Relaxed structures from a DFT study of CHCHNH adsorbed on Si-terminated NiSi2(111)

They can include metastable forms and reference structures, such as a clean host or a free molecule. Learned potentials proposed many of the starting structures, and made any amorphous part.

A slab (C2H3NNi36Si72), relaxed in rev-vdW-DF2 with the first 54 atoms held:
114
Lattice="11.5344 0 0 -5.7672 9.9891 0 0 0 27.5" pbc="T T F"
Si 0 2.22 6
Si 3.845 2.22 6
Si 7.69 2.22 6
Si -1.922 5.55 6
Si 1.922 5.55 6
Si 5.767 5.55 6
Si -3.845 8.879 6
Si 0 8.879 6
Si 3.845 8.879 6
Ni 1.922 1.11 6.785
Ni 5.767 1.11 6.785
Ni 9.612 1.11 6.785
Ni 0 4.44 6.785
Ni 3.845 4.44 6.785
Ni 7.69 4.44 6.785
Ni -1.922 7.769 6.785
Ni 1.922 7.769 6.785
Ni 5.767 7.769 6.785
Si 0 0 7.57
Si 3.845 0 7.57
Si 7.69 0 7.57
Si -1.922 3.33 7.57
Si 1.922 3.33 7.57
Si 5.767 3.33 7.57
Si -3.845 6.659 7.57
Si 0 6.659 7.57
Si 3.845 6.659 7.57
Si 1.922 1.11 9.139
Si 5.767 1.11 9.139
Si 9.612 1.11 9.139
Si 0 4.44 9.139
Si 3.845 4.44 9.139
Si 7.69 4.44 9.139
Si -1.922 7.769 9.139
Si 1.922 7.769 9.139
Si 5.767 7.769 9.139
Ni 0 0 9.924
Ni 3.845 0 9.924
Ni 7.69 0 9.924
Ni -1.922 3.33 9.924
Ni 1.922 3.33 9.924
Ni 5.767 3.33 9.924
Ni -3.845 6.659 9.924
Ni 0 6.659 9.924
Ni 3.845 6.659 9.924
Si 0 2.22 10.709
Si 3.845 2.22 10.709
Si 7.69 2.22 10.709
Si -1.922 5.55 10.709
Si 1.922 5.55 10.709
Si 5.767 5.55 10.709
Si -3.845 8.879 10.709
Si 0 8.879 10.709
Si 3.845 8.879 10.709
Si -1.89 3.311 12.272
Si 1.959 3.319 12.279
Si 5.804 3.325 12.27
Si -3.822 6.629 12.266
Si 0.031 6.642 12.281
Si 3.872 6.643 12.278
Si -5.739 9.964 12.277
Si -1.887 9.969 12.276
Si 1.951 9.971 12.28
Ni 3.899 2.217 13.041
Ni -3.815 8.831 13.035
Ni 0.033 2.203 13.061
Ni 7.726 2.211 13.057
Ni -1.898 5.524 13.055
Ni 1.956 5.531 13.066
Ni 5.79 5.539 13.089
Ni 0.03 8.861 13.065
Ni 3.878 8.86 13.061
Si 1.972 1.078 13.74
Si 9.645 1.088 13.842
Si 0.033 4.425 13.836
Si 5.811 1.095 13.852
Si 3.87 4.42 13.886
Si 7.714 4.426 13.865
Si -1.888 7.739 13.851
Si 1.958 7.75 13.864
Si 5.797 7.76 13.891
Si 3.93 2.196 15.439
Si 7.752 2.205 15.44
Si -1.881 5.508 15.438
Si -3.774 8.812 15.427
Si 0.084 2.182 15.456
Si 1.968 5.52 15.482
Si 5.781 5.547 15.478
Si 0.051 8.851 15.454
Si 3.887 8.853 15.469
Ni 2.045 1.033 15.963
Ni 9.678 1.09 16.129
Ni 0.042 4.405 16.119
Ni 5.851 1.085 16.161
Ni 3.861 4.401 16.202
Ni 7.709 4.429 16.174
Ni -1.86 7.713 16.162
Ni 1.969 7.745 16.166
Ni 5.809 7.785 16.214
Si 0.148 0.072 16.93
Si 1.924 3.172 16.95
Si -1.883 3.307 16.882
Si 5.792 3.299 16.89
Si 0.051 6.608 16.891
Si 3.888 6.636 16.936
Si -3.804 6.656 16.894
Si -1.877 9.964 16.873
Si 1.997 9.972 16.89
N 0.341 0.535 18.639
C 1.559 2.728 18.715
C 0.936 1.629 19.242
H 5.702 9.876 19.314
H 1.907 3.447 19.466
H 0.868 1.58 20.334

A slab (C2H3NNi36Si72), relaxed in rev-vdW-DF2 with the first 54 atoms held:
114
Lattice="11.5344 0 0 -5.7672 9.9891 0 0 0 27.5" pbc="T T F"
Si 0 2.22 6
Si 3.845 2.22 6
Si 7.69 2.22 6
Si -1.922 5.55 6
Si 1.922 5.55 6
Si 5.767 5.55 6
Si -3.845 8.879 6
Si 0 8.879 6
Si 3.845 8.879 6
Ni 1.922 1.11 6.785
Ni 5.767 1.11 6.785
Ni 9.612 1.11 6.785
Ni 0 4.44 6.785
Ni 3.845 4.44 6.785
Ni 7.69 4.44 6.785
Ni -1.922 7.769 6.785
Ni 1.922 7.769 6.785
Ni 5.767 7.769 6.785
Si 0 0 7.57
Si 3.845 0 7.57
Si 7.69 0 7.57
Si -1.922 3.33 7.57
Si 1.922 3.33 7.57
Si 5.767 3.33 7.57
Si -3.845 6.659 7.57
Si 0 6.659 7.57
Si 3.845 6.659 7.57
Si 1.922 1.11 9.139
Si 5.767 1.11 9.139
Si 9.612 1.11 9.139
Si 0 4.44 9.139
Si 3.845 4.44 9.139
Si 7.69 4.44 9.139
Si -1.922 7.769 9.139
Si 1.922 7.769 9.139
Si 5.767 7.769 9.139
Ni 0 0 9.924
Ni 3.845 0 9.924
Ni 7.69 0 9.924
Ni -1.922 3.33 9.924
Ni 1.922 3.33 9.924
Ni 5.767 3.33 9.924
Ni -3.845 6.659 9.924
Ni 0 6.659 9.924
Ni 3.845 6.659 9.924
Si 0 2.22 10.709
Si 3.845 2.22 10.709
Si 7.69 2.22 10.709
Si -1.922 5.55 10.709
Si 1.922 5.55 10.709
Si 5.767 5.55 10.709
Si -3.845 8.879 10.709
Si 0 8.879 10.709
Si 3.845 8.879 10.709
Si -1.885 3.31 12.284
Si 1.954 3.313 12.275
Si 5.808 3.304 12.268
Si -3.817 6.647 12.274
Si 0.028 6.641 12.268
Si 3.877 6.64 12.269
Si -5.738 9.978 12.277
Si -1.891 9.973 12.27
Si 1.955 9.969 12.27
Ni 0.033 8.857 13.048
Ni 0.044 2.2 13.088
Ni 3.886 2.204 13.058
Ni 7.729 2.192 13.076
Ni -1.898 5.54 13.066
Ni 1.956 5.534 13.055
Ni 5.8 5.515 13.054
Ni -3.809 8.872 13.075
Ni 3.875 8.857 13.055
Si 1.956 7.749 13.844
Si 5.8 7.739 13.814
Si 1.972 1.101 13.875
Si 5.804 1.083 13.854
Si 9.657 1.08 13.868
Si 0.03 4.431 13.85
Si 3.877 4.419 13.85
Si 7.726 4.413 13.855
Si -1.885 7.755 13.86
Si 3.918 2.202 15.418
Si 1.973 5.522 15.426
Si 5.819 5.503 15.432
Si 0.09 8.819 15.415
Si 3.869 8.832 15.437
Si -3.789 8.864 15.442
Si 0.052 2.226 15.48
Si 7.739 2.168 15.461
Si -1.9 5.541 15.451
Ni 5.814 7.728 16.095
Ni 5.801 1.042 16.166
Ni 1.989 1.138 16.187
Ni 9.678 1.058 16.176
Ni 3.901 4.402 16.159
Ni 7.734 4.396 16.162
Ni 0.017 4.45 16.154
Ni 1.981 7.718 16.162
Ni -1.881 7.772 16.182
Si -5.688 9.932 16.84
Si -1.879 3.289 16.906
Si 5.816 3.279 16.907
Si 1.943 3.394 16.92
Si -3.81 6.628 16.901
Si 3.918 6.633 16.884
Si 0.035 6.658 16.892
Si 1.975 9.946 16.914
Si -1.885 9.952 16.926
C 2.713 0.92 18.14
H 3.375 1.656 18.623
N -5.189 9.873 18.596
C 1.727 0.42 19.012
H 5.747 9.439 19.301
H 1.865 0.496 20.099

A slab (C2H3NNi36Si72), relaxed in rev-vdW-DF2 with the first 54 atoms held:
114
Lattice="11.5344 0 0 -5.7672 9.9891 0 0 0 27.5" pbc="T T F"
Si 0 2.22 6
Si 3.845 2.22 6
Si 7.69 2.22 6
Si -1.922 5.55 6
Si 1.922 5.55 6
Si 5.767 5.55 6
Si -3.845 8.879 6
Si 0 8.879 6
Si 3.845 8.879 6
Ni 1.922 1.11 6.785
Ni 5.767 1.11 6.785
Ni 9.612 1.11 6.785
Ni 0 4.44 6.785
Ni 3.845 4.44 6.785
Ni 7.69 4.44 6.785
Ni -1.922 7.769 6.785
Ni 1.922 7.769 6.785
Ni 5.767 7.769 6.785
Si 0 0 7.57
Si 3.845 0 7.57
Si 7.69 0 7.57
Si -1.922 3.33 7.57
Si 1.922 3.33 7.57
Si 5.767 3.33 7.57
Si -3.845 6.659 7.57
Si 0 6.659 7.57
Si 3.845 6.659 7.57
Si 1.922 1.11 9.139
Si 5.767 1.11 9.139
Si 9.612 1.11 9.139
Si 0 4.44 9.139
Si 3.845 4.44 9.139
Si 7.69 4.44 9.139
Si -1.922 7.769 9.139
Si 1.922 7.769 9.139
Si 5.767 7.769 9.139
Ni 0 0 9.924
Ni 3.845 0 9.924
Ni 7.69 0 9.924
Ni -1.922 3.33 9.924
Ni 1.922 3.33 9.924
Ni 5.767 3.33 9.924
Ni -3.845 6.659 9.924
Ni 0 6.659 9.924
Ni 3.845 6.659 9.924
Si 0 2.22 10.709
Si 3.845 2.22 10.709
Si 7.69 2.22 10.709
Si -1.922 5.55 10.709
Si 1.922 5.55 10.709
Si 5.767 5.55 10.709
Si -3.845 8.879 10.709
Si 0 8.879 10.709
Si 3.845 8.879 10.709
Si -1.886 3.301 12.27
Si 1.955 3.309 12.274
Si 5.793 3.32 12.265
Si -3.813 6.645 12.285
Si 0.029 6.64 12.268
Si 3.879 6.643 12.27
Si -5.728 9.962 12.279
Si -1.891 9.969 12.277
Si 1.952 9.968 12.272
Ni 7.709 2.207 13.042
Ni 1.955 5.532 13.043
Ni 0.047 2.188 13.077
Ni 3.884 2.203 13.063
Ni -1.883 5.508 13.057
Ni 5.795 5.531 13.072
Ni -3.804 8.867 13.098
Ni 0.032 8.858 13.062
Ni 3.879 8.857 13.059
Si 5.805 1.087 13.846
Si 9.633 1.091 13.806
Si -1.876 7.725 13.844
Si 1.958 7.747 13.845
Si 1.979 1.09 13.876
Si 0.044 4.411 13.861
Si 3.874 4.419 13.86
Si 7.722 4.419 13.85
Si 5.801 7.751 13.862
Si 0.057 2.169 15.447
Si 3.914 2.194 15.429
Si 7.723 2.2 15.418
Si -1.867 5.478 15.44
Si 1.966 5.578 15.407
Si 0.044 8.849 15.438
Si 5.796 5.517 15.454
Si -3.768 8.83 15.497
Si 3.877 8.838 15.452
Ni 9.635 1.084 16.079
Ni -1.853 7.673 16.143
Ni 2.021 1.069 16.168
Ni 5.822 1.09 16.15
Ni 0.073 4.381 16.183
Ni 3.856 4.412 16.176
Ni 7.726 4.406 16.16
Ni 5.807 7.739 16.165
Ni 1.957 7.757 16.165
Si -1.885 3.285 16.893
Si 1.96 3.334 16.896
Si 5.802 3.305 16.91
Si -3.808 6.621 16.891
Si 0.067 6.598 16.894
Si 3.88 6.635 16.913
Si -1.796 9.866 16.931
Si -5.731 9.975 16.86
Si 1.982 9.98 16.877
N 2.072 1.975 18.119
C 0.152 0.57 18.643
H 3.007 1.955 18.551
C 1.075 1.471 19.013
H 10.936 0.258 19.376
H 1.125 1.872 20.033
